Relaxed structures from a DFT study of HCHO adsorbed on Co/Si-terminated CoSi2(110)

They can include metastable forms and reference structures, such as a clean host or a free molecule. Learned potentials proposed many of the starting structures, and made any amorphous part.

A slab (CCo30H2OSi60), relaxed in rev-vdW-DF2 with the first 54 atoms held:
94
Lattice="11.3475 0 0 -3.7825 10.6985 0 0 0 22.5" pbc="T T F"
Co 0 0 6
Si 6.935 0.446 6
Si 9.456 1.337 6
Co 5.043 1.783 6
Si 0.63 2.229 6
Si 3.152 3.12 6
Co -1.261 3.566 6
Si 5.674 4.012 6
Si 8.195 4.904 6
Co 3.783 5.349 6
Si -0.63 5.795 6
Si 1.891 6.687 6
Co -2.522 7.132 6
Si 4.413 7.578 6
Si 6.935 8.47 6
Co 2.522 8.915 6
Si -1.891 9.361 6
Si 0.63 10.253 6
Si 1.261 0.446 7.891
Co 8.195 0.892 7.891
Si 3.783 1.337 7.891
Si 6.304 2.229 7.891
Co 1.891 2.675 7.891
Si 8.826 3.12 7.891
Si 0 4.012 7.891
Co 6.935 4.458 7.891
Si 2.522 4.904 7.891
Si 5.043 5.795 7.891
Co 0.63 6.241 7.891
Si 7.565 6.687 7.891
Si -1.261 7.578 7.891
Co 5.674 8.024 7.891
Si 1.261 8.47 7.891
Si 3.782 9.361 7.891
Co -0.63 9.807 7.891
Si 6.304 10.253 7.891
Co 0 0 9.783
Si 6.935 0.446 9.783
Si 9.456 1.337 9.783
Co 5.043 1.783 9.783
Si 0.63 2.229 9.783
Si 3.152 3.12 9.783
Co -1.261 3.566 9.783
Si 5.674 4.012 9.783
Si 8.195 4.904 9.783
Co 3.783 5.349 9.783
Si -0.63 5.795 9.783
Si 1.891 6.687 9.783
Co -2.522 7.132 9.783
Si 4.413 7.578 9.783
Si 6.935 8.47 9.783
Co 2.522 8.915 9.783
Si -1.891 9.361 9.783
Si 0.63 10.253 9.783
Si 0.009 4.023 11.649
Co 0.605 6.247 11.61
Co 5.671 8.011 11.58
Co -0.586 9.812 11.612
Si 1.3 0.431 11.663
Si 3.77 1.339 11.656
Si 6.309 2.244 11.697
Co 1.871 2.678 11.653
Si 8.822 3.118 11.709
Co 6.939 4.483 11.668
Si 2.504 4.922 11.689
Si 5.013 5.801 11.709
Si 7.572 6.719 11.704
Si -1.272 7.604 11.688
Si 1.272 8.459 11.685
Si 3.785 9.338 11.712
Si 6.32 10.229 11.72
Co 8.199 0.881 11.76
Si 6.823 0.391 13.532
Si 9.629 1.319 13.547
Co 4.95 1.799 13.491
Si 3.117 3.185 13.542
Co -1.184 3.628 13.486
Si 5.587 4.02 13.493
Si 8.279 4.993 13.51
Co 2.509 8.76 13.533
Co -3.601 10.508 13.521
Si 0.629 2.121 13.576
Co 3.707 5.422 13.578
Si -0.674 5.886 13.571
Si 1.718 6.601 13.594
Co -2.546 7.307 13.57
Si 4.503 7.608 13.561
Si 6.775 8.411 13.584
Si 0.681 10.215 13.612
Si -1.599 9.412 13.652
O 7.435 0.573 15.081
C 8.797 0.969 15.265
H 9.339 0.171 15.802
H 8.824 1.883 15.884

A slab (CCo30H2OSi60), relaxed in rev-vdW-DF2 with the first 54 atoms held:
94
Lattice="11.3475 0 0 -3.7825 10.6985 0 0 0 22.5" pbc="T T F"
Co 0 0 6
Si 6.935 0.446 6
Si 9.456 1.337 6
Co 5.043 1.783 6
Si 0.63 2.229 6
Si 3.152 3.12 6
Co -1.261 3.566 6
Si 5.674 4.012 6
Si 8.195 4.904 6
Co 3.783 5.349 6
Si -0.63 5.795 6
Si 1.891 6.687 6
Co -2.522 7.132 6
Si 4.413 7.578 6
Si 6.935 8.47 6
Co 2.522 8.915 6
Si -1.891 9.361 6
Si 0.63 10.253 6
Si 1.261 0.446 7.891
Co 8.195 0.892 7.891
Si 3.783 1.337 7.891
Si 6.304 2.229 7.891
Co 1.891 2.675 7.891
Si 8.826 3.12 7.891
Si 0 4.012 7.891
Co 6.935 4.458 7.891
Si 2.522 4.904 7.891
Si 5.043 5.795 7.891
Co 0.63 6.241 7.891
Si 7.565 6.687 7.891
Si -1.261 7.578 7.891
Co 5.674 8.024 7.891
Si 1.261 8.47 7.891
Si 3.782 9.361 7.891
Co -0.63 9.807 7.891
Si 6.304 10.253 7.891
Co 0 0 9.783
Si 6.935 0.446 9.783
Si 9.456 1.337 9.783
Co 5.043 1.783 9.783
Si 0.63 2.229 9.783
Si 3.152 3.12 9.783
Co -1.261 3.566 9.783
Si 5.674 4.012 9.783
Si 8.195 4.904 9.783
Co 3.783 5.349 9.783
Si -0.63 5.795 9.783
Si 1.891 6.687 9.783
Co -2.522 7.132 9.783
Si 4.413 7.578 9.783
Si 6.935 8.47 9.783
Co 2.522 8.915 9.783
Si -1.891 9.361 9.783
Si 0.63 10.253 9.783
Co 8.205 0.888 11.613
Co 6.9 4.479 11.623
Co 0.636 6.228 11.619
Co 5.686 8.027 11.61
Si 1.26 0.438 11.692
Si 3.798 1.31 11.681
Si 6.328 2.243 11.655
Si 8.806 3.136 11.686
Si -0.026 4.022 11.702
Si 2.534 4.923 11.723
Si 5.004 5.809 11.727
Si 7.576 6.691 11.7
Si -1.272 7.552 11.706
Si 1.28 8.467 11.684
Si 3.783 9.351 11.696
Co -0.632 9.786 11.665
Si 6.313 10.251 11.694
Co 1.914 2.686 11.753
Si 6.992 0.413 13.542
Co 5.132 1.777 13.486
Si 0.485 2.203 13.457
Si 3.271 3.122 13.545
Si 1.779 6.723 13.537
Si 4.503 7.607 13.547
Si -1.933 9.347 13.512
Si 0.698 10.268 13.509
Si 9.399 1.331 13.561
Co 10.021 3.595 13.564
Si 5.677 4.046 13.575
Si 8.084 4.894 13.565
Si -0.601 5.818 13.561
Co 8.821 7.108 13.576
Si 6.891 8.428 13.566
Co 2.548 8.875 13.576
Co 7.541 10.684 13.563
Co 3.666 5.428 13.684
O 2.563 3.146 15.086
C 2.729 4.573 15.265
H 1.769 4.98 15.616
H 3.523 4.781 16.007

A slab (CCo30H2OSi60), relaxed in rev-vdW-DF2 with the first 54 atoms held:
94
Lattice="11.3475 0 0 -3.7825 10.6985 0 0 0 22.5" pbc="T T F"
Co 0 0 6
Si 6.935 0.446 6
Si 9.456 1.337 6
Co 5.043 1.783 6
Si 0.63 2.229 6
Si 3.152 3.12 6
Co -1.261 3.566 6
Si 5.674 4.012 6
Si 8.195 4.904 6
Co 3.783 5.349 6
Si -0.63 5.795 6
Si 1.891 6.687 6
Co -2.522 7.132 6
Si 4.413 7.578 6
Si 6.935 8.47 6
Co 2.522 8.915 6
Si -1.891 9.361 6
Si 0.63 10.253 6
Si 1.261 0.446 7.891
Co 8.195 0.892 7.891
Si 3.783 1.337 7.891
Si 6.304 2.229 7.891
Co 1.891 2.675 7.891
Si 8.826 3.12 7.891
Si 0 4.012 7.891
Co 6.935 4.458 7.891
Si 2.522 4.904 7.891
Si 5.043 5.795 7.891
Co 0.63 6.241 7.891
Si 7.565 6.687 7.891
Si -1.261 7.578 7.891
Co 5.674 8.024 7.891
Si 1.261 8.47 7.891
Si 3.782 9.361 7.891
Co -0.63 9.807 7.891
Si 6.304 10.253 7.891
Co 0 0 9.783
Si 6.935 0.446 9.783
Si 9.456 1.337 9.783
Co 5.043 1.783 9.783
Si 0.63 2.229 9.783
Si 3.152 3.12 9.783
Co -1.261 3.566 9.783
Si 5.674 4.012 9.783
Si 8.195 4.904 9.783
Co 3.783 5.349 9.783
Si -0.63 5.795 9.783
Si 1.891 6.687 9.783
Co -2.522 7.132 9.783
Si 4.413 7.578 9.783
Si 6.935 8.47 9.783
Co 2.522 8.915 9.783
Si -1.891 9.361 9.783
Si 0.63 10.253 9.783
Co 1.875 2.661 11.602
Co 0.626 6.284 11.63
Co -0.606 9.8 11.613
Si 1.271 0.424 11.694
Co 8.204 0.887 11.686
Si 3.785 1.335 11.694
Si 6.29 2.241 11.67
Si 8.854 3.128 11.703
Si -0.001 4.039 11.69
Co 6.957 4.453 11.678
Si 2.479 4.898 11.653
Si 5.048 5.754 11.665
Si 7.564 6.698 11.704
Si -1.287 7.593 11.709
Co 5.654 8.008 11.675
Si 3.784 9.369 11.686
Si 6.324 10.241 11.704
Si 1.313 8.492 11.755
Si 4.333 7.453 13.429
Si 6.864 0.513 13.461
Si 9.55 1.372 13.508
Si 3.076 3.071 13.55
Si 5.592 4.002 13.494
Si 8.248 4.961 13.518
Co 3.697 5.295 13.492
Co 5.024 1.78 13.563
Si 0.677 2.238 13.554
Co -1.226 3.606 13.564
Si -0.599 5.871 13.57
Si 1.827 6.68 13.608
Co 8.791 7.198 13.584
Si 6.861 8.503 13.591
Si -1.777 9.404 13.585
Si 0.608 10.204 13.557
Co -3.738 10.681 13.569
Co 2.678 8.988 13.703
O 5.364 8.062 14.751
C 4.232 9.032 15.062
H 4.727 9.999 15.221
H 3.787 8.667 16
